Relaxed surfaces of ScC (Pnma)

Miller indices refer to the conventional cell with roughly a = 6.0 Å, b = 4.7 Å, c = 7.1 Å. A slab's termination, or an adsorbate's site, needn't be the most stable one. Unless it was free, the lattice is the bulk crystal's, which may come from another functional.

A (210) slab (40 C and 40 Sc atoms), relaxed in r2SCAN:
80
Lattice="7.0264 0 0 0 11.1782 0 0 0 27.129" pbc="T T F"
C 2.679 4.717 7.921
C 0.834 10.306 7.921
C 0.819 0.446 8.284
Sc 6.301 2.148 8.314
Sc 2.515 2.499 8.275
C 2.694 6.035 8.284
Sc 4.239 7.737 8.314
Sc 0.998 8.088 8.275
Sc 0.606 5.009 8.543
Sc 2.908 10.598 8.543
C 4.32 1.168 8.786
C 6.22 6.757 8.786
Sc 4.592 4.793 8.941
Sc 5.948 10.383 8.941
C 4.43 2.505 9.542
C 6.11 8.094 9.542
C 0.84 3.111 9.914
C 2.673 8.7 9.914
Sc 1.015 0.789 10.721
Sc 2.498 6.378 10.721
C 0.802 4.434 10.761
C 2.711 10.024 10.761
Sc 4.195 0.649 10.973
Sc 6.345 6.238 10.973
Sc 2.795 3.335 11.127
Sc 0.718 8.924 11.127
C 4.337 5.136 11.245
C 6.203 10.725 11.245
Sc 6.025 3.154 11.316
Sc 4.515 8.743 11.316
C 6.176 0.863 12.093
C 4.364 6.452 12.093
C 2.655 1.516 12.504
C 0.858 7.105 12.504
Sc 1 4.749 13.265
Sc 2.513 10.338 13.265
C 2.654 2.845 13.361
C 0.859 8.434 13.361
Sc 4.212 4.628 13.467
Sc 6.328 10.217 13.467
Sc 0.698 1.715 13.662
Sc 2.815 7.304 13.662
C 6.167 3.498 13.768
C 4.372 9.087 13.768
Sc 4.513 1.595 13.864
Sc 6.026 7.184 13.864
C 6.168 4.828 14.625
C 4.371 10.417 14.625
C 2.663 5.48 15.036
C 0.85 11.069 15.036
Sc 2.511 3.189 15.813
Sc 1.002 8.779 15.813
C 0.824 1.208 15.884
C 2.689 6.797 15.884
Sc 6.308 3.008 16.002
Sc 4.231 8.597 16.002
Sc 2.832 0.106 16.156
Sc 0.681 5.695 16.156
C 4.315 1.909 16.368
Sc 4.528 5.555 16.408
C 6.224 7.498 16.368
Sc 6.012 11.144 16.408
C 4.353 3.232 17.215
C 6.186 8.821 17.215
C 0.917 3.839 17.587
C 2.596 9.428 17.587
Sc 1.079 1.55 18.188
Sc 2.435 7.139 18.188
C 0.806 5.176 18.343
C 2.707 10.765 18.343
Sc 4.119 1.335 18.586
Sc 6.421 6.924 18.586
C 6.207 0.309 18.845
Sc 2.788 4.195 18.815
C 4.332 5.898 18.845
Sc 0.726 9.784 18.815
Sc 6.028 3.845 18.854
Sc 4.511 9.434 18.854
C 6.193 1.627 19.208
C 4.347 7.216 19.208

A (001) slab (16 C and 16 Sc atoms), relaxed in r2SCAN:
32
Lattice="4.715 0 0 0 6.0024 0 0 0 27.4583" pbc="T T F"
Sc 3.536 5.868 7.539
Sc 1.179 3.62 7.718
C 0.49 1.501 7.859
C 1.867 1.501 7.859
Sc 3.536 2.392 9.118
C 2.759 4.54 9.221
C 4.313 4.54 9.221
Sc 1.179 0.296 9.618
Sc 1.179 3.33 10.962
C 2.755 1.486 11.124
C 4.318 1.486 11.124
Sc 3.536 5.333 11.268
Sc 1.179 0.614 12.701
C 0.387 4.463 12.797
C 1.971 4.463 12.797
Sc 3.536 2.59 12.976
Sc 3.536 5.591 14.482
C 0.387 1.461 14.661
C 1.971 1.461 14.661
Sc 1.179 3.615 14.757
Sc 3.536 2.332 16.19
C 2.755 4.487 16.334
C 4.318 4.487 16.334
Sc 1.179 0.329 16.496
Sc 1.179 3.298 17.84
C 2.759 1.539 18.237
C 4.313 1.539 18.237
Sc 3.536 5.393 18.34
C 0.49 4.502 19.599
C 1.867 4.502 19.599
Sc 1.179 0.619 19.74
Sc 3.536 2.867 19.919

A (010) slab (24 C and 24 Sc atoms), relaxed in r2SCAN:
48
Lattice="6.0024 0 0 0 7.0264 0 0 0 28.259" pbc="T T F"
Sc 0.052 1.371 8.128
Sc 3.053 2.142 8.128
Sc 0.724 4.323 8.231
Sc 3.725 6.216 8.231
C 4.341 3.738 8.568
C 1.34 6.802 8.568
C 4.887 4.753 9.293
C 1.886 5.787 9.293
C 4.432 0.872 9.762
C 1.431 2.641 9.762
Sc 2.773 4.354 10.533
Sc 5.774 6.186 10.533
Sc 2.336 0.677 10.578
Sc 5.338 2.836 10.578
C 4.459 0.881 11.33
C 1.458 2.633 11.33
C 4.472 4.293 12.236
C 1.471 6.246 12.236
Sc 0.646 4.223 12.914
Sc 3.648 6.317 12.914
Sc 0.393 1.058 12.968
Sc 3.394 2.455 12.968
C 4.521 4.371 13.777
C 1.52 6.169 13.777
C 4.482 0.858 14.482
C 1.481 2.655 14.482
Sc 2.355 0.71 15.345
Sc 5.356 2.803 15.345
Sc 2.609 4.571 15.291
Sc 5.61 5.969 15.291
C 4.531 0.78 16.023
C 1.53 2.733 16.023
C 4.544 4.394 16.929
C 1.543 6.146 16.929
Sc 0.228 0.84 17.726
Sc 3.229 2.673 17.726
Sc 0.665 4.19 17.681
Sc 3.666 6.349 17.681
C 4.571 4.385 18.497
C 1.57 6.154 18.497
C 4.116 1.239 18.966
C 1.115 2.274 18.966
C 4.663 0.224 19.691
C 1.662 3.289 19.691
Sc 2.278 0.81 20.028
Sc 5.279 2.703 20.028
Sc 2.949 4.885 20.131
Sc 5.95 5.655 20.131

A (112) slab (40 C and 40 Sc atoms), relaxed in r2SCAN:
80
Lattice="7.6328 0 0 -1.8077 10.2158 0 0 0 27.2737" pbc="T T F"
C 1.602 1.274 7.9
C 6.627 3.926 7.952
Sc 0.684 5.446 8.085
C 0.632 0.403 8.291
Sc 3.325 2.756 8.293
C 5.717 2.978 8.297
Sc 6.113 8.346 8.358
Sc 5.817 0.509 8.471
Sc 2.97 7.456 8.649
Sc 1.027 9.883 8.662
C 2.9 5.054 8.783
C 0.611 7.572 8.81
Sc 5.237 5.27 8.915
Sc 0.366 2.637 9.052
C 1.934 4.174 9.518
C -0.453 6.766 9.571
C 4.363 8.846 9.894
C 3.886 1.184 10.021
Sc 5.519 2.769 10.687
Sc 0.462 0.162 10.84
C 3.432 7.916 10.792
C 2.92 0.284 10.864
Sc 3.095 5.583 10.994
Sc 0.94 7.993 11.031
Sc 0.097 4.916 11.157
Sc 5.58 7.34 11.207
C 0.047 2.366 11.304
C 5.293 4.954 11.31
Sc 2.532 2.513 11.365
Sc 3.269 10.099 11.472
C 6.714 1.477 12.163
C 4.33 4.055 12.165
C 1.449 6.149 12.535
C -0.893 8.749 12.569
Sc 2.614 0.087 13.236
C 0.493 5.259 13.416
Sc 3.33 7.683 13.388
C 5.771 7.841 13.436
Sc 0.245 2.9 13.498
Sc 5.667 5.319 13.554
Sc 4.879 2.206 13.72
Sc 2.667 4.624 13.776
C 2.966 9.899 13.838
C 2.42 2.265 13.858
Sc 5.407 10.057 13.886
Sc 0.298 7.437 14.038
C 1.463 1.376 14.739
C 1.998 8.991 14.705
C 6.215 3.469 15.109
C 3.831 6.047 15.111
Sc 5.469 7.641 15.801
Sc 0.38 5.012 15.909
C 5.252 2.57 15.964
C 2.866 5.158 15.97
Sc 4.965 0.184 16.067
Sc 2.816 2.609 16.117
Sc 0.165 9.747 16.243
Sc -0.183 1.942 16.279
C -0.008 7.24 16.41
Sc 2.451 7.362 16.434
C 5.306 9.824 16.482
Sc 5.026 4.755 16.587
C -0.974 6.34 17.253
C 4.375 8.894 17.379
C 3.366 0.758 17.703
C 0.979 3.35 17.755
Sc 2.546 4.887 18.222
Sc 5.308 2.254 18.358
C 0.013 2.471 18.49
C 0.494 10.168 18.464
Sc 7.575 0.068 18.625
Sc 0.078 7.857 18.611
Sc 4.729 7.015 18.802
Sc 2.625 9.394 18.915
C 4.829 4.547 18.976
Sc -0.413 4.768 18.981
C 2.281 7.121 18.983
Sc 2.228 2.078 19.188
C 3.918 3.598 19.322
C 1.311 6.25 19.374

A (111) slab (32 C and 32 Sc atoms), relaxed in r2SCAN:
64
Lattice="7.6328 0 0 2.9125 7.9447 0 0 0 27.7316" pbc="T T F"
Sc 3.292 4.97 7.551
Sc 7.615 4.211 7.939
Sc 5.494 1.984 8.056
C 5.416 4.147 8.223
C 3.786 0.612 8.469
C 7.701 1.939 8.834
Sc 2.378 2.242 8.84
C 9.217 5.634 8.773
C 4.283 3.747 9.1
C 5.776 7.817 9.112
Sc 3.403 7.654 9.157
C 6.684 1.306 9.821
C 8.155 5.263 9.847
Sc 8.083 7.491 9.8
Sc 5.709 5.437 9.981
Sc 2.733 4.812 10.492
Sc 7.825 3.102 10.758
Sc 4.856 2.513 11.119
C 2.382 2.644 11.296
C 3.832 6.654 11.281
Sc 2.618 0.381 11.381
C 4.78 0.169 12.055
Sc 7.233 0.35 12.135
C 6.194 4.131 12.053
C 1.418 2.045 12.387
Sc 8.048 5.859 12.369
C 2.873 6.045 12.392
Sc 5.046 5.847 13.048
C 5.219 3.574 13.16
C 6.718 7.538 13.165
Sc 2.776 3.675 13.299
Sc 7.4 3.112 13.74
Sc 4.953 1.372 13.992
Sc 1.944 0.809 14.433
C 7.134 0.91 14.571
C 8.548 4.891 14.567
Sc 2.587 6.581 14.683
C 3.302 2.438 15.344
C 4.76 6.384 15.34
Sc 7.218 6.569 15.363
Sc 5.12 4.134 15.596
C 6.159 0.353 15.679
C 7.573 4.315 15.677
C 2.339 1.84 16.435
Sc 2.102 4.102 16.35
C 3.801 5.775 16.45
Sc 7.497 1.971 16.612
Sc 4.528 1.382 16.973
Sc 4.899 7.616 17.24
Sc 9.557 6.992 17.75
C 5.669 3.178 17.911
Sc 7.182 4.937 17.932
C 7.11 7.165 17.884
C 0.437 0.737 18.632
C 1.857 4.611 18.619
Sc 4.23 4.775 18.575
Sc 2.343 2.241 18.892
C 4.652 2.544 18.898
C 6.048 6.794 18.959
C 8.567 3.872 19.262
C 6.937 0.336 19.509
Sc 6.859 2.5 19.676
Sc 4.738 0.273 19.792
Sc 4.341 7.458 20.18
